Relaxed crystal structures

Ir5Bi (P4/nmm), relaxed in r2SCAN:
{"group": "P4/nmm", "origin": 2, "cell": {"a": 2.814, "c": 25.167}, "sites": [["Ir", "2c", 0.25, 0.25, 0.037], ["Ir", "2c", 0.25, 0.25, 0.186], ["Ir", "2c", 0.25, 0.25, 0.3327], ["Ir", "2c", 0.25, 0.25, 0.7397], ["Ir", "2c", 0.25, 0.25, 0.8887], ["Bi", "2c", 0.25, 0.25, 0.5766]]}

Ir5Bi (P-3), relaxed in r2SCAN:
{"group": "P-3", "cell": {"a": 4.697, "c": 68.781}, "sites": [["Ir", "6g", 0.6667, -0.0001, 0.0161], ["Ir", "2c", 0, 0, 0.0485], ["Ir", "2d", "1/3", "2/3", 0.0485], ["Ir", "2d", "2/3", "1/3", 0.0484], ["Ir", "6g", 0.3333, 0, 0.0808], ["Ir", "6g", 0.6667, -0.0001, 0.1131], ["Ir", "2c", 0, 0, 0.1455], ["Ir", "2d", "1/3", "2/3", 0.1455], ["Ir", "2d", "2/3", "1/3", 0.1453], ["Ir", "6g", 0.3335, 0.0002, 0.1778], ["Ir", "6g", 0.6666, 0.0001, 0.2101], ["Ir", "2c", 0, 0, 0.2425], ["Ir", "2d", "1/3", "2/3", 0.2426], ["Ir", "2d", "2/3", "1/3", 0.2421], ["Ir", "6g", 0.3359, 0.0029, 0.2747], ["Ir", "6g", 0.6663, -0.0031, 0.3066], ["Bi", "2d", "2/3", "1/3", 0.339], ["Bi", "2c", 0, 0, 0.3746], ["Bi", "2d", "1/3", "2/3", 0.3973], ["Bi", "2d", "2/3", "1/3", 0.4318], ["Bi", "2c", 0, 0, 0.4542], ["Bi", "2d", "1/3", "2/3", 0.4888]]}

Ir5Bi (C2/m), relaxed in r2SCAN:
{"group": "C2/m", "cell": {"a": 8.567, "b": 3.857, "c": 83.899, "beta": 92.54}, "sites": [["Ir", "2a", 0, 0, 0], ["Ir", "4i", 0.7044, 0, 0.0103], ["Ir", "4i", 0.4087, 0, 0.0205], ["Ir", "4i", 0.1131, 0, 0.0308], ["Ir", "4i", 0.8175, 0, 0.041], ["Ir", "4i", 0.5218, 0, 0.0513], ["Ir", "4i", 0.2262, 0, 0.0615], ["Ir", "4i", 0.9306, 0, 0.0718], ["Ir", "4i", 0.6349, 0, 0.082], ["Ir", "4i", 0.3393, 0, 0.0923], ["Ir", "4i", 0.0436, 0, 0.1025], ["Ir", "4i", 0.7481, 0, 0.1128], ["Ir", "4i", 0.4524, 0, 0.123], ["Ir", "4i", 0.1567, 0, 0.1333], ["Ir", "4i", 0.8611, 0, 0.1435], ["Ir", "4i", 0.5655, 0, 0.1538], ["Ir", "4i", 0.2697, 0, 0.164], ["Ir", "4i", 0.9742, 0, 0.1743], ["Ir", "4i", 0.6785, 0, 0.1846], ["Ir", "4i", 0.3828, 0, 0.1948], ["Ir", "4i", 0.0875, 0, 0.2051], ["Ir", "4i", 0.7921, 0, 0.2154], ["Ir", "4i", 0.4961, 0, 0.2256], ["Ir", "4i", 0.2008, 0, 0.2358], ["Ir", "4i", 0.9055, 0, 0.2462], ["Ir", "4i", 0.6093, 0, 0.2563], ["Ir", "4i", 0.3128, 0, 0.2665], ["Ir", "4i", 0.0163, 0, 0.2769], ["Ir", "4i", 0.7206, 0, 0.287], ["Ir", "4i", 0.4257, 0, 0.2973], ["Ir", "4i", 0.129, 0, 0.3075], ["Ir", "4i", 0.8399, 0, 0.3174], ["Ir", "4i", 0.5429, 0, 0.3275], ["Bi", "4i", 0.2449, 0, 0.3426], ["Bi", "4i", 0.4836, 0, 0.3771], ["Bi", "4i", 0.811, 0, 0.398], ["Bi", "4i", 0.0722, 0, 0.4281], ["Bi", "4i", 0.3984, 0, 0.4496], ["Bi", "4i", 0.6854, 0, 0.4765], ["Bi", "2c", 0, 0, 0.5]]}

Ir5Bi (P4/nmm), relaxed in r2SCAN:
{"group": "P4/nmm", "origin": 2, "cell": {"a": 3.849, "c": 71.283}, "sites": [["Ir", "2a", 0.75, 0.25, 0], ["Ir", "2c", 0.25, 0.25, 0.0269], ["Ir", "2c", 0.75, 0.75, 0.0269], ["Ir", "4f", 0.75, 0.25, 0.0539], ["Ir", "2c", 0.25, 0.25, 0.0808], ["Ir", "2c", 0.75, 0.75, 0.0808], ["Ir", "4f", 0.75, 0.25, 0.1078], ["Ir", "2c", 0.25, 0.25, 0.1347], ["Ir", "2c", 0.75, 0.75, 0.1347], ["Ir", "4f", 0.75, 0.25, 0.1617], ["Ir", "2c", 0.25, 0.25, 0.1886], ["Ir", "2c", 0.75, 0.75, 0.1886], ["Ir", "4f", 0.75, 0.25, 0.2155], ["Ir", "2c", 0.25, 0.25, 0.2425], ["Ir", "2c", 0.75, 0.75, 0.2424], ["Ir", "4f", 0.75, 0.25, 0.2695], ["Ir", "2c", 0.25, 0.25, 0.2963], ["Ir", "2c", 0.75, 0.75, 0.2968], ["Ir", "4f", 0.75, 0.25, 0.3226], ["Bi", "2c", 0.25, 0.25, 0.3511], ["Bi", "2c", 0.75, 0.75, 0.393], ["Bi", "2c", 0.25, 0.25, 0.4158], ["Bi", "2c", 0.75, 0.75, 0.457], ["Bi", "2c", 0.25, 0.25, 0.4801]]}

Ir5Bi (P4/nmm), relaxed in r2SCAN:
{"group": "P4/nmm", "origin": 2, "cell": {"a": 3.853, "c": 14.713}, "sites": [["Ir", "2a", 0.75, 0.25, 0], ["Ir", "2c", 0.25, 0.25, 0.1308], ["Ir", "2c", 0.75, 0.75, 0.1319], ["Ir", "4f", 0.75, 0.25, 0.258], ["Bi", "2c", 0.25, 0.25, 0.3946]]}

Ir5Bi (P-1), relaxed in r2SCAN:
{"group": "P-1", "cell": {"a": 5.434, "b": 4.702, "c": 51.562, "alpha": 89.13, "beta": 89.96, "gamma": 90}, "sites": [["Ir", "1a", 0, 0, 0], ["Ir", "1d", 0.5, 0, 0], ["Ir", "2i", 0.25, 0.5002, 0], ["Ir", "2i", -0.0003, 0.3263, 0.0431], ["Ir", "2i", 0.4997, 0.3263, 0.0431], ["Ir", "2i", 0.2497, 0.8263, 0.043], ["Ir", "2i", 0.7497, 0.8265, 0.0431], ["Ir", "2i", -0.0004, 0.6527, 0.0862], ["Ir", "2i", 0.4993, 0.6527, 0.0862], ["Ir", "2i", 0.2494, 0.1526, 0.0861], ["Ir", "2i", 0.7495, 0.1529, 0.0862], ["Ir", "2i", -0.0009, 0.9792, 0.1292], ["Ir", "2i", 0.4992, 0.9792, 0.1292], ["Ir", "2i", 0.2491, 0.4795, 0.1293], ["Ir", "2i", 0.7491, 0.4787, 0.1292], ["Ir", "2i", -0.0014, 0.3059, 0.1723], ["Ir", "2i", 0.4991, 0.306, 0.1723], ["Ir", "2i", 0.2489, 0.8053, 0.1723], ["Ir", "2i", 0.7489, 0.8055, 0.1724], ["Ir", "2i", -0.0006, 0.6315, 0.2155], ["Ir", "2i", 0.4978, 0.6315, 0.2155], ["Ir", "2i", 0.2486, 0.1317, 0.2151], ["Ir", "2i", 0.7486, 0.1319, 0.2156], ["Ir", "2i", -0.0013, 0.9591, 0.2583], ["Ir", "2i", 0.4979, 0.9591, 0.2583], ["Ir", "2i", 0.2484, 0.4552, 0.2585], ["Ir", "2i", 0.7482, 0.4581, 0.2584], ["Ir", "2i", -0.0021, 0.2839, 0.3025], ["Ir", "2i", 0.4981, 0.284, 0.3027], ["Ir", "2i", 0.2481, 0.7828, 0.3001], ["Ir", "2i", 0.748, 0.7874, 0.3002], ["Bi", "2i", 0.2466, 0.0596, 0.3458], ["Bi", "2i", 0.7495, 0.4949, 0.3458], ["Bi", "2i", 0.3103, 0.5159, 0.4097], ["Bi", "2i", 0.6859, 0.0165, 0.4098], ["Bi", "2i", 0.8115, 0.007, 0.4672], ["Bi", "2i", 0.1856, 0.5068, 0.4671]]}

Ir5Bi (P-1), relaxed in r2SCAN:
{"group": "P-1", "cell": {"a": 5.445, "b": 5.445, "c": 44.366, "alpha": 89.91, "beta": 89.75, "gamma": 89.74}, "sites": [["Ir", "2i", 0.25, 0, 0], ["Ir", "2i", 0.25, 0.5, 0], ["Ir", "2i", -0.0016, 0.2495, 0.0433], ["Ir", "2i", 0.4985, 0.2495, 0.0433], ["Ir", "2i", -0.0016, 0.7495, 0.0433], ["Ir", "2i", 0.4985, 0.7494, 0.0433], ["Ir", "2i", 0.2469, -0.0011, 0.0866], ["Ir", "2i", 0.7469, -0.0011, 0.0865], ["Ir", "2i", 0.2469, 0.4989, 0.0865], ["Ir", "2i", 0.7469, 0.4989, 0.0866], ["Ir", "2i", -0.0047, 0.2484, 0.1298], ["Ir", "2i", 0.4953, 0.2484, 0.1298], ["Ir", "2i", -0.0047, 0.7483, 0.1298], ["Ir", "2i", 0.4954, 0.7483, 0.1298], ["Ir", "2i", 0.2438, -0.0022, 0.1729], ["Ir", "2i", 0.7438, -0.0022, 0.1731], ["Ir", "2i", 0.2438, 0.4978, 0.1731], ["Ir", "2i", 0.7438, 0.4978, 0.1729], ["Ir", "2i", -0.0077, 0.2473, 0.2164], ["Ir", "2i", 0.4922, 0.2472, 0.2164], ["Ir", "2i", -0.0078, 0.7473, 0.2164], ["Ir", "2i", 0.4922, 0.7472, 0.2165], ["Ir", "2i", 0.2405, -0.0032, 0.2602], ["Ir", "2i", 0.741, -0.0031, 0.2595], ["Ir", "2i", 0.2405, 0.4966, 0.2595], ["Ir", "2i", 0.7408, 0.4966, 0.2602], ["Ir", "2i", -0.0109, 0.2461, 0.302], ["Ir", "2i", 0.4892, 0.2462, 0.3018], ["Ir", "2i", -0.0108, 0.7462, 0.3019], ["Ir", "2i", 0.4892, 0.7462, 0.3018], ["Bi", "2i", 0.7359, -0.0055, 0.3473], ["Bi", "2i", 0.2392, 0.4967, 0.3473], ["Bi", "2i", 0.1833, 0.0362, 0.4141], ["Bi", "2i", 0.7889, 0.4409, 0.4163], ["Bi", "2i", 0.4444, 0.2876, 0.466], ["Bi", "2i", 0.0627, 0.7017, 0.4668]]}

Ir5Bi (P21/m), relaxed in r2SCAN:
{"group": "P2_1/m", "cell": {"a": 7.695, "b": 3.857, "c": 38.017, "beta": 93.77}, "sites": [["Ir", "2e", 0.2582, 0.25, 0.0252], ["Ir", "2e", 0.7582, 0.25, 0.0252], ["Ir", "2e", 0.0082, 0.75, 0.0254], ["Ir", "2e", 0.5083, 0.75, 0.0254], ["Ir", "2e", 0.2746, 0.75, 0.0758], ["Ir", "2e", 0.7746, 0.75, 0.0758], ["Ir", "2e", 0.0247, 0.25, 0.0759], ["Ir", "2e", 0.5246, 0.25, 0.0759], ["Ir", "2e", 0.2911, 0.25, 0.1265], ["Ir", "2e", 0.7911, 0.25, 0.1266], ["Ir", "2e", 0.041, 0.75, 0.1263], ["Ir", "2e", 0.5411, 0.75, 0.1262], ["Ir", "2e", 0.3075, 0.75, 0.1771], ["Ir", "2e", 0.8076, 0.75, 0.1771], ["Ir", "2e", 0.0576, 0.25, 0.1771], ["Ir", "2e", 0.5575, 0.25, 0.1771], ["Ir", "2e", 0.324, 0.25, 0.2275], ["Ir", "2e", 0.8239, 0.25, 0.2274], ["Ir", "2e", 0.0743, 0.75, 0.2284], ["Ir", "2e", 0.574, 0.75, 0.2284], ["Ir", "2e", 0.34, 0.75, 0.2771], ["Ir", "2e", 0.84, 0.75, 0.2769], ["Ir", "2e", 0.0899, 0.25, 0.2769], ["Ir", "2e", 0.59, 0.25, 0.277], ["Ir", "2e", 0.0679, 0.25, 0.5216], ["Bi", "2e", 0.3572, 0.25, 0.33], ["Bi", "2e", 0.8568, 0.25, 0.3299], ["Bi", "2e", 0.3206, 0.25, 0.5768], ["Bi", "2e", 0.0088, 0.25, 0.4289], ["Bi", "2e", 0.7102, 0.25, 0.4998]]}

Ir5Bi (P-1), relaxed in r2SCAN:
{"group": "P-1", "cell": {"a": 5.452, "b": 4.681, "c": 49.51, "alpha": 90.49, "beta": 90.6, "gamma": 90}, "sites": [["Ir", "2i", 0.0021, 0.1694, 0.0224], ["Ir", "2i", 0.5021, 0.1689, 0.0224], ["Ir", "2i", 0.2521, 0.6691, 0.0224], ["Ir", "2i", 0.7521, 0.6691, 0.0224], ["Ir", "2i", 0.0063, 0.5076, 0.0673], ["Ir", "2i", 0.5063, 0.5072, 0.0672], ["Ir", "2i", 0.2566, 0.0074, 0.0673], ["Ir", "2i", 0.756, 0.0074, 0.0673], ["Ir", "2i", 0.0106, 0.8451, 0.1122], ["Ir", "2i", 0.5105, 0.8459, 0.1122], ["Ir", "2i", 0.2605, 0.3455, 0.1122], ["Ir", "2i", 0.7606, 0.3456, 0.1122], ["Ir", "2i", 0.0147, 0.1838, 0.1571], ["Ir", "2i", 0.5148, 0.1837, 0.1571], ["Ir", "2i", 0.2646, 0.6843, 0.157], ["Ir", "2i", 0.7649, 0.6842, 0.157], ["Ir", "2i", 0.019, 0.5224, 0.2021], ["Ir", "2i", 0.5189, 0.5218, 0.2015], ["Ir", "2i", 0.2698, 0.0218, 0.2021], ["Ir", "2i", 0.7681, 0.0219, 0.2021], ["Ir", "2i", 0.0233, 0.8606, 0.2467], ["Ir", "2i", 0.5231, 0.8575, 0.2468], ["Ir", "2i", 0.2735, 0.3614, 0.2466], ["Ir", "2i", 0.7728, 0.3612, 0.2466], ["Ir", "2i", 0.0272, 0.2009, 0.2903], ["Ir", "2i", 0.5274, 0.1962, 0.2901], ["Ir", "2i", 0.2768, 0.6985, 0.2929], ["Ir", "2i", 0.7779, 0.6984, 0.2924], ["Ir", "2i", 0.5502, 0.4952, 0.4313], ["Ir", "2i", 0.2188, 0.9944, 0.4408], ["Bi", "2i", 0.533, 0.4848, 0.3376], ["Bi", "2i", 0.0317, 0.9205, 0.3382], ["Bi", "2i", 0.513, 0.9909, 0.3975], ["Bi", "2i", 0.0321, 0.4912, 0.4122], ["Bi", "2i", 0.7392, 0.9975, 0.4597], ["Bi", "2i", 0.2641, 0.4977, 0.4756]]}

Ir5Bi (P21/m), relaxed in r2SCAN:
{"group": "P2_1/m", "cell": {"a": 6.079, "b": 3.863, "c": 35.288, "beta": 91.75}, "sites": [["Ir", "2e", -0.0005, 0.25, 0.2181], ["Ir", "2e", 0.0295, 0.25, 0.3881], ["Ir", "2e", 0.0614, 0.25, 0.5603], ["Ir", "2e", 0.0878, 0.25, 0.7325], ["Ir", "2e", 0.2137, 0.25, 0.2855], ["Ir", "2e", 0.2416, 0.25, 0.4569], ["Ir", "2e", 0.2747, 0.25, 0.6294], ["Ir", "2e", 0.3081, 0.25, 0.7991], ["Ir", "2e", 0.3902, 0.25, 0.1826], ["Ir", "2e", 0.4243, 0.25, 0.3541], ["Ir", "2e", 0.4548, 0.25, 0.5258], ["Ir", "2e", 0.4869, 0.25, 0.6979], ["Ir", "2e", 0.6057, 0.25, 0.2504], ["Ir", "2e", 0.6359, 0.25, 0.4227], ["Ir", "2e", 0.6674, 0.25, 0.5945], ["Ir", "2e", 0.677, 0.25, 0.0034], ["Ir", "2e", 0.6984, 0.25, 0.7674], ["Ir", "2e", 0.8187, 0.25, 0.3192], ["Ir", "2e", 0.8484, 0.25, 0.4914], ["Ir", "2e", 0.8796, 0.25, 0.6634], ["Bi", "2e", 0.1026, 0.25, 0.0372], ["Bi", "2e", 0.3853, 0.25, 0.9431], ["Bi", "2e", 0.7202, 0.25, 0.8691], ["Bi", "2e", 0.803, 0.25, 0.1464]]}

Ir5Bi (P21/m), no spin, relaxed in r2SCAN:
{"group": "P2_1/m", "cell": {"a": 6.082, "b": 3.862, "c": 53.023, "beta": 88.62}, "sites": [["Ir", "2e", 0.1489, 0.75, 0.0057], ["Ir", "2e", 0.4463, 0.25, 0.0171], ["Ir", "2e", 0.7441, 0.75, 0.0286], ["Ir", "2e", 0.0417, 0.25, 0.0401], ["Ir", "2e", 0.3393, 0.75, 0.0515], ["Ir", "2e", 0.637, 0.25, 0.0629], ["Ir", "2e", 0.9345, 0.75, 0.0744], ["Ir", "2e", 0.2326, 0.25, 0.0859], ["Ir", "2e", 0.53, 0.75, 0.0972], ["Ir", "2e", 0.8278, 0.25, 0.1087], ["Ir", "2e", 0.1255, 0.75, 0.1202], ["Ir", "2e", 0.4235, 0.25, 0.1317], ["Ir", "2e", 0.7211, 0.75, 0.1431], ["Ir", "2e", 0.0187, 0.25, 0.1545], ["Ir", "2e", 0.3163, 0.75, 0.1659], ["Ir", "2e", 0.6141, 0.25, 0.1775], ["Ir", "2e", 0.9125, 0.75, 0.1891], ["Ir", "2e", 0.2086, 0.25, 0.2001], ["Ir", "2e", 0.5066, 0.75, 0.2117], ["Ir", "2e", 0.8028, 0.25, 0.2233], ["Ir", "2e", 0.1028, 0.75, 0.2347], ["Ir", "2e", 0.3973, 0.25, 0.2457], ["Ir", "2e", 0.693, 0.75, 0.2577], ["Ir", "2e", 0.9941, 0.25, 0.269], ["Ir", "2e", 0.2925, 0.75, 0.2809], ["Ir", "2e", 0.5901, 0.25, 0.2906], ["Ir", "2e", 0.8923, 0.75, 0.302], ["Ir", "2e", 0.1882, 0.25, 0.3142], ["Ir", "2e", 0.1991, 0.75, 0.4381], ["Ir", "2e", 0.8477, 0.25, 0.4337], ["Bi", "2e", 0.7657, 0.25, 0.3383], ["Bi", "2e", 0.2858, 0.75, 0.3484], ["Bi", "2e", 0.9276, 0.75, 0.398], ["Bi", "2e", 0.434, 0.25, 0.4113], ["Bi", "2e", 0.6145, 0.75, 0.4608], ["Bi", "2e", 0.1256, 0.25, 0.4735]]}
